Relaxed crystal structures

BaTaO2N (Pmc21), relaxed in PBE:
{"group": "Pmc2_1", "cell": {"a": 4.052, "b": 5.986, "c": 5.976}, "sites": [["Ba", "2a", 0, 0.7292, 0], ["Ta", "2b", 0.5, 0.222, 0.0111], ["O", "2a", 0, 0.253, 0.9744], ["O", "2b", 0.5, 0.4871, 0.2116], ["N", "2b", 0.5, -0.0029, 0.2321]]}

Ba2YBiO6 (R-3), relaxed in PBE:
{"group": "R-3", "cell": {"a": 6.142, "c": 14.925}, "sites": [["Ba", "6c", 0, 0, 0.2492], ["Y", "3b", 0, 0, 0.5], ["Bi", "3a", 0, 0, 0], ["O", "18f", 0.2123, 0.3234, 0.0818]]}

Ba2CaSeO6 (Fm-3m), relaxed in PBE:
{"group": "Fm-3m", "cell": {"a": 8.279}, "sites": [["Ba", "8c", 0.25, 0.25, 0.25], ["Ca", "4b", 0.5, 0.5, 0.5], ["Se", "4a", 0, 0, 0], ["O", "24e", 0.2224, 0, 0]]}

Ba2InSbO6 (Fm-3m), relaxed in PBE:
{"group": "Fm-3m", "cell": {"a": 8.381}, "sites": [["Ba", "8c", 0.25, 0.25, 0.25], ["In", "4b", 0.5, 0.5, 0.5], ["Sb", "4a", 0, 0, 0], ["O", "24e", 0.2404, 0, 0]]}
